Relaxed structures: P6/mmm MgB2(10-11) on Cmcm VB(010)

2 cells of MgB2(10-11) on 3 of VB(010), with [1-210] along [100]; the film is strained by +1.0% and −1.2% in the plane and −0.2% along its normal. The learned potential PET-MAD placed the film on the substrate, for up to three pairs of terminations. DFT then relaxed up to 6 Å on each side of the interface, with the rest of the substrate held and the rest of the film rigid, and the same atoms of each slab alone.

The interface (42 B, 12 Mg and 18 V atoms), relaxed in r2SCAN+rVV10:
72
Lattice="0 3.0308 0 -8.8656 0 0 0 0 36" pbc="T T F"
V -6.65 0 6.57
V -3.695 0 6.57
V -0.74 0 6.57
B -8.127 1.512 7.137
B -5.172 1.512 7.137
B -2.217 1.512 7.137
B -6.65 1.516 8.143
B -3.695 1.516 8.143
B -0.74 1.516 8.143
V -8.126 0 8.825
V -5.171 0 8.825
V -2.216 0 8.825
V -6.649 1.516 10.463
V -3.694 1.516 10.463
V -0.739 1.516 10.463
B -8.127 0 11.13
B -5.172 0 11.13
B -2.216 0 11.13
B -6.649 0 12.136
B -3.694 0 12.136
B -0.739 0 12.136
V -8.127 1.516 12.809
V -5.174 1.516 12.806
V -2.216 1.516 12.803
V -0.733 0 14.449
V -6.638 0 14.464
V -3.695 0 14.458
B -8.11 1.516 15.12
B -5.171 1.516 15.144
B -2.22 1.516 15.125
B -3.685 1.516 16.099
B -0.744 1.516 16.085
B -6.651 1.516 16.151
V -8.208 0 16.768
V -5.143 0 16.815
V -2.183 0.001 16.813
B -0.588 1.516 17.883
B -4.348 0.002 18.71
B -0.65 0.001 18.787
Mg -6.808 0.003 18.969
Mg -2.607 1.517 19.016
B -4.939 1.518 19.16
B -1.511 0.002 20.527
B -6.083 1.518 20.605
Mg -4.063 0.002 21.041
Mg -8.511 1.518 20.955
B -6.572 0.003 21.307
B -2.038 1.517 21.258
B -7.627 0.002 22.726
B -3.159 1.518 22.694
Mg -1.22 0.002 23.056
Mg -5.683 1.518 23.072
B -3.72 0.002 23.415
B -8.152 1.518 23.415
B -4.8 0.001 24.821
B -0.367 1.516 24.821
Mg -7.279 0.004 25.147
Mg -2.846 1.519 25.147
B -0.916 0.003 25.512
B -5.348 1.518 25.512
B -1.991 0.003 26.937
B -6.424 1.519 26.937
Mg -4.461 0.004 27.181
Mg -0.028 1.52 27.181
B -6.897 0.003 27.617
B -2.465 1.519 27.617
B -7.989 0.011 29.175
B -3.556 1.526 29.175
Mg -1.591 0.011 29.392
Mg -6.024 1.526 29.392
B -4.012 0.011 29.529
B -8.444 1.526 29.529

The strained slab of P6/mmm MgB2(10-11) alone (24 B and 12 Mg atoms), relaxed in r2SCAN+rVV10:
36
Lattice="0 3.0308 0 -8.8656 0 0 0 0 24" pbc="T T F"
B -4.539 0.003 6.518
B -0.106 1.518 6.518
Mg -6.955 0.003 6.697
Mg -2.521 1.518 6.698
B -0.546 0.003 6.862
B -4.979 1.518 6.861
B -1.63 0.003 8.482
B -6.062 1.518 8.482
Mg -4.053 0.003 8.905
Mg -8.486 1.518 8.905
B -6.52 0.003 9.135
B -2.087 1.518 9.136
B -7.617 0.003 10.603
B -3.184 1.519 10.603
Mg -1.235 0.003 10.958
Mg -5.668 1.518 10.958
B -3.718 0.003 11.298
B -8.15 1.519 11.298
B -4.798 0.002 12.705
B -0.365 1.517 12.705
Mg -7.277 0.004 13.031
Mg -2.844 1.52 13.031
B -0.914 0.004 13.396
B -5.346 1.519 13.396
B -1.989 0.004 14.821
B -6.422 1.52 14.821
Mg -4.459 0.005 15.065
Mg -0.026 1.52 15.065
B -6.895 0.004 15.501
B -2.462 1.519 15.501
B -7.987 0.012 17.059
B -3.554 1.527 17.059
Mg -1.589 0.012 17.276
Mg -6.022 1.527 17.276
B -4.01 0.012 17.413
B -8.443 1.527 17.413

The interface (42 B, 12 Mg and 18 V atoms), relaxed in r2SCAN+rVV10:
72
Lattice="0 3.0308 0 -8.8656 0 0 0 0 36" pbc="T T F"
B -6.646 3.029 6.553
B -3.691 3.029 6.553
B -0.736 3.029 6.553
V -8.125 1.515 6.903
V -5.17 1.515 6.903
V -2.214 1.515 6.903
V -6.649 3.03 8.66
V -3.693 3.03 8.66
V -0.738 3.03 8.66
B -8.127 1.514 9.283
B -5.171 1.514 9.283
B -2.216 1.514 9.283
B -6.649 1.515 10.312
B -3.694 1.515 10.312
B -0.739 1.515 10.312
V -8.127 0 10.985
V -5.171 0 10.985
V -2.216 0 10.985
V -6.654 1.515 12.617
V -3.704 1.515 12.61
V -0.74 1.515 12.606
B -8.132 3.03 13.292
B -5.179 3.031 13.303
B -2.221 3.031 13.273
B -6.657 3.03 14.311
B -3.703 3.03 14.304
B -0.745 3.03 14.316
V -2.223 1.515 14.912
V -8.132 1.515 14.965
V -5.186 1.515 15.018
V -6.667 3.03 16.598
V -3.679 3.03 16.608
V -0.764 3.03 16.698
B -2.212 1.515 17.053
B -8.154 1.515 17.193
B -5.155 1.515 17.385
B -0.747 1.515 18.355
B -5.097 3.03 18.37
Mg -3.217 1.514 19.033
Mg -7.717 3.03 19.031
B -5.777 1.514 19.119
B -1.231 3.03 19.174
B -6.731 1.514 20.581
B -2.262 3.03 20.59
Mg -0.344 1.514 21.04
Mg -4.777 3.03 21.034
B -2.81 1.514 21.337
B -7.236 3.03 21.332
B -3.868 1.514 22.742
B -8.299 3.029 22.75
Mg -6.373 1.514 23.105
Mg -1.938 3.03 23.112
B -8.86 1.514 23.458
B -4.427 3.029 23.458
B -1.074 1.513 24.865
B -5.507 3.028 24.865
Mg -7.986 0 25.191
Mg -3.553 1.515 25.191
B -6.056 1.515 25.556
B -1.623 3.03 25.556
B -2.698 0 26.981
B -7.131 1.515 26.981
Mg -5.168 0.001 27.225
Mg -0.736 1.516 27.225
B -3.172 1.515 27.66
B -7.605 3.03 27.66
B -8.696 0.007 29.219
B -4.263 1.523 29.219
Mg -2.298 0.007 29.436
Mg -6.731 1.523 29.436
B -4.719 0.007 29.573
B -0.286 1.523 29.573
